Relaxed crystal structures

PdHfO4 (P-3m1), relaxed in r2SCAN:
{"group": "P-3m1", "cell": {"a": 3.173, "c": 17.115}, "sites": [["Pd", "2c", 0, 0, 0.1207], ["Hf", "2d", "1/3", "2/3", 0.3701], ["O", "2c", 0, 0, 0.3128], ["O", "2d", "1/3", "2/3", 0.1734], ["O", "2d", "1/3", "2/3", 0.5725], ["O", "2d", "1/3", "2/3", 0.9321]]}

PdHfO4 (P21/c), relaxed in r2SCAN:
{"group": "P2_1/c", "cell": {"a": 5.672, "b": 4.709, "c": 5.632, "beta": 112.01}, "sites": [["Pd", "2a", 0, 0, 0], ["Hf", "2d", 0.5, 0, 0.5], ["O", "4e", 0.8509, 0.2941, 0.1593], ["O", "4e", 0.3438, 0.3227, 0.6403]]}

PdHfO4 (Pca21), relaxed in r2SCAN:
{"group": "Pca2_1", "cell": {"a": 5.302, "b": 28.871, "c": 5.131}, "sites": [["Pd", "4a", 0.8999, 0.0394, 0.2463], ["Pd", "4a", 0.4007, 0.1191, 0.2478], ["Pd", "4a", 0.9061, 0.1965, 0.25], ["Hf", "4a", 0.457, 0.285, 0.2661], ["Hf", "4a", 0.5438, 0.3643, 0.7559], ["Hf", "4a", 0.4592, 0.4609, 0.4271], ["O", "4a", 0.6552, -0.0002, 0.4309], ["O", "4a", 0.6496, 0.0782, 0.0637], ["O", "4a", 0.1503, 0.0801, 0.0647], ["O", "4a", 0.6586, 0.1568, 0.4331], ["O", "4a", 0.166, 0.16, 0.4368], ["O", "4a", 0.6286, 0.2304, 0.0845], ["O", "4a", 0.1305, 0.2498, 0.112], ["O", "4a", 0.7465, 0.3177, 1.0163], ["O", "4a", 0.2659, 0.3323, 1.0101], ["O", "4a", 0.8532, 0.3994, 0.9014], ["O", "4a", 0.1491, 0.4257, 0.2756], ["O", "4a", 0.7511, 0.4909, 0.1713]]}

PdHfO4 (P2/m), relaxed in r2SCAN:
{"group": "P2/m", "cell": {"a": 60.511, "b": 3.168, "c": 4.685, "beta": 90.05}, "sites": [["Pd", "1a", 0, 0, 0], ["Pd", "2n", 0.0358, 0.5, 0.5004], ["Pd", "2m", 0.0715, 0, 0.0009], ["Pd", "2n", 0.1072, 0.5, 0.5012], ["Pd", "2m", 0.143, 0, 0.0016], ["Pd", "2n", 0.1788, 0.5, 0.502], ["Pd", "2m", 0.2141, 0, 0.002], ["Hf", "2n", 0.2529, 0.5, 0.498], ["Hf", "2m", 0.294, 0, -0.0026], ["Hf", "2n", 0.3352, 0.5, 0.4981], ["Hf", "2m", 0.3764, 0, -0.0015], ["Hf", "2n", 0.4176, 0.5, 0.499], ["Hf", "2m", 0.4588, 0, -0.0005], ["Hf", "1h", 0.5, 0.5, 0.5], ["O", "2m", 0.0188, 0, 0.3514], ["O", "2n", 0.017, 0.5, 0.8514], ["O", "2n", 0.0545, 0.5, 0.1495], ["O", "2m", 0.0527, 0, 0.6495], ["O", "2m", 0.0903, 0, 0.3522], ["O", "2n", 0.0885, 0.5, 0.8522], ["O", "2n", 0.126, 0.5, 0.1502], ["O", "2m", 0.1242, 0, 0.6502], ["O", "2m", 0.1617, 0, 0.354], ["O", "2n", 0.16, 0.5, 0.8534], ["O", "2n", 0.1974, 0.5, 0.1499], ["O", "2m", 0.196, 0, 0.6463], ["O", "2m", 0.2365, 0, 0.3128], ["O", "2n", 0.2302, 0.5, 0.836], ["O", "2n", 0.2785, 0.5, 0.2012], ["O", "2m", 0.2686, 0, 0.6967], ["O", "2m", 0.3197, 0, 0.2928], ["O", "2n", 0.3095, 0.5, 0.7934], ["O", "2n", 0.361, 0.5, 0.2038], ["O", "2m", 0.3506, 0, 0.7035], ["O", "2m", 0.4022, 0, 0.2931], ["O", "2n", 0.3918, 0.5, 0.793], ["O", "2n", 0.4434, 0.5, 0.2051], ["O", "2m", 0.433, 0, 0.705], ["O", "2m", 0.4846, 0, 0.294], ["O", "2n", 0.4742, 0.5, 0.7939]]}

PdHfO4 (Pca21), relaxed in r2SCAN:
{"group": "Pca2_1", "cell": {"a": 5.592, "b": 9.355, "c": 5.188}, "sites": [["Pd", "4a", 0.8951, 0.114, 0.25], ["Hf", "4a", 0.4287, 0.3661, 0.2824], ["O", "4a", 0.6476, -0.0044, 0.432], ["O", "4a", 0.6518, 0.232, 0.0692], ["O", "4a", 0.1371, 0.2507, 0.1072], ["O", "4a", 0.8539, 0.5158, -0.0493]]}

PdHfO4 (Pca21), relaxed in r2SCAN:
{"group": "Pca2_1", "cell": {"a": 5.597, "b": 28.178, "c": 5.154}, "sites": [["Pd", "4a", 0.8945, 0.039, 0.25], ["Pd", "4a", 0.3934, 0.1172, 0.251], ["Pd", "4a", 0.8974, 0.1941, 0.2487], ["Hf", "4a", 0.4322, 0.2779, 0.2848], ["Hf", "4a", 0.9376, 0.3669, 0.2776], ["Hf", "4a", 0.4383, 0.4556, 0.2783], ["O", "4a", 0.6488, 0.0001, 0.4286], ["O", "4a", 0.6462, 0.0777, 0.0725], ["O", "4a", 0.1468, 0.0784, 0.0724], ["O", "4a", 0.6445, 0.1558, 0.4265], ["O", "4a", 0.1512, 0.157, 0.4328], ["O", "4a", 0.6553, 0.2336, 0.0679], ["O", "4a", 0.1399, 0.2397, 0.1103], ["O", "4a", 0.3488, 0.3181, 0.958], ["O", "4a", 0.854, 0.3278, 0.95], ["O", "4a", 0.8491, 0.4072, 0.5989], ["O", "4a", 0.3497, 0.4155, 0.6006], ["O", "4a", 0.8503, 0.5044, 0.9556]]}

PdHfO4 (P21), relaxed in r2SCAN:
{"group": "P2_1", "cell": {"a": 5.408, "b": 5.104, "c": 28.876, "beta": 86.71}, "sites": [["Pd", "2a", 0.8862, 0.2478, 0.0392], ["Pd", "2a", 0.5897, 0.7481, 0.0392], ["Pd", "2a", 0.3609, 0.2501, 0.1178], ["Pd", "2a", 0.067, 0.7488, 0.1177], ["Pd", "2a", 0.8417, 0.246, 0.1954], ["Pd", "2a", 0.5355, 0.7473, 0.1953], ["Hf", "2a", 0.3883, 0.3136, 0.2816], ["Hf", "2a", 0.9657, 0.7969, 0.278], ["Hf", "2a", 0.4002, 0.7964, 0.3655], ["Hf", "2a", 0.882, 0.2297, 0.3644], ["Hf", "2a", 0.0148, 0.7289, 0.4595], ["Hf", "2a", 0.5152, 0.3042, 0.4605], ["O", "2a", 0.6522, 0.43, 0.0001], ["O", "2a", 0.8478, 0.9297, 0.0001], ["O", "2a", 0.6257, 0.0674, 0.0782], ["O", "2a", 0.8262, 0.5671, 0.0782], ["O", "2a", 0.126, 0.0669, 0.0788], ["O", "2a", 0.3251, 0.5668, 0.0786], ["O", "2a", 0.5989, 0.4282, 0.1566], ["O", "2a", 0.8052, 0.9257, 0.1569], ["O", "2a", 0.1066, 0.4351, 0.1581], ["O", "2a", 0.297, 0.9347, 0.1578], ["O", "2a", 0.5844, 0.0634, 0.2343], ["O", "2a", 0.7559, 0.553, 0.237], ["O", "2a", 0.0703, 0.1236, 0.2422], ["O", "2a", 0.2805, 0.6205, 0.2425], ["O", "2a", 0.7054, -0.029, 0.3214], ["O", "2a", 0.5842, 0.4728, 0.3321], ["O", "2a", 0.2046, 0.0279, 0.32], ["O", "2a", 0.0985, 0.5237, 0.3252], ["O", "2a", 0.5727, 0.0604, 0.4045], ["O", "2a", 0.0723, 0.9657, 0.4027], ["O", "2a", 0.8241, 0.4736, 0.4205], ["O", "2a", 0.325, 0.5572, 0.4213], ["O", "2a", 0.7761, 0.0142, 0.4921], ["O", "2a", 0.2751, 0.0189, 0.4922]]}

PdHfO4 (P2/m), relaxed in r2SCAN:
{"group": "P2/m", "cell": {"a": 23.234, "b": 3.17, "c": 4.692, "beta": 90.14}, "sites": [["Pd", "1a", 0, 0, 0], ["Pd", "2n", 0.093, 0.5, 0.501], ["Pd", "2m", 0.1851, 0, 0.0016], ["Hf", "2n", 0.2858, 0.5, 0.4984], ["Hf", "2m", 0.3928, 0, -0.0013], ["Hf", "1h", 0.5, 0.5, 0.5], ["O", "2m", 0.0486, 0, 0.3525], ["O", "2n", 0.0443, 0.5, 0.8518], ["O", "2n", 0.1414, 0.5, 0.1495], ["O", "2m", 0.1379, 0, 0.6458], ["O", "2m", 0.2432, 0, 0.3127], ["O", "2n", 0.2269, 0.5, 0.8358], ["O", "2n", 0.3523, 0.5, 0.2015], ["O", "2m", 0.3269, 0, 0.6968], ["O", "2m", 0.4596, 0, 0.2953], ["O", "2n", 0.4333, 0.5, 0.7956]]}

PdHfO4 (P21/c), relaxed in r2SCAN:
{"group": "P2_1/c", "cell": {"a": 30.168, "b": 4.928, "c": 5.335, "beta": 91.08}, "sites": [["Pd", "4e", 0.0408, 0.0002, 0.1736], ["Pd", "4e", 0.122, 0.5019, 0.0189], ["Pd", "4e", 0.204, -0.0006, 0.8515], ["Hf", "4e", 0.2823, 0.5336, 0.9487], ["Hf", "4e", 0.3761, 0.038, 0.1579], ["Hf", "4e", 0.4534, 0.5385, 0.1558], ["O", "4e", 0.0205, 0.1539, 0.8427], ["O", "4e", 0.0608, 0.6531, 0.0057], ["O", "4e", 0.102, 0.1534, 0.1881], ["O", "4e", 0.1423, 0.6546, 0.3519], ["O", "4e", 0.1837, 0.151, 0.5225], ["O", "4e", 0.2321, 0.6996, 0.654], ["O", "4e", 0.2622, 0.1627, 0.7881], ["O", "4e", 0.3183, 0.6872, 0.6598], ["O", "4e", 0.341, 0.174, 0.4749], ["O", "4e", 0.4066, 0.7451, 0.4211], ["O", "4e", 0.4231, 0.2481, 0.8901], ["O", "4e", 0.4907, 0.7008, 0.8604]]}
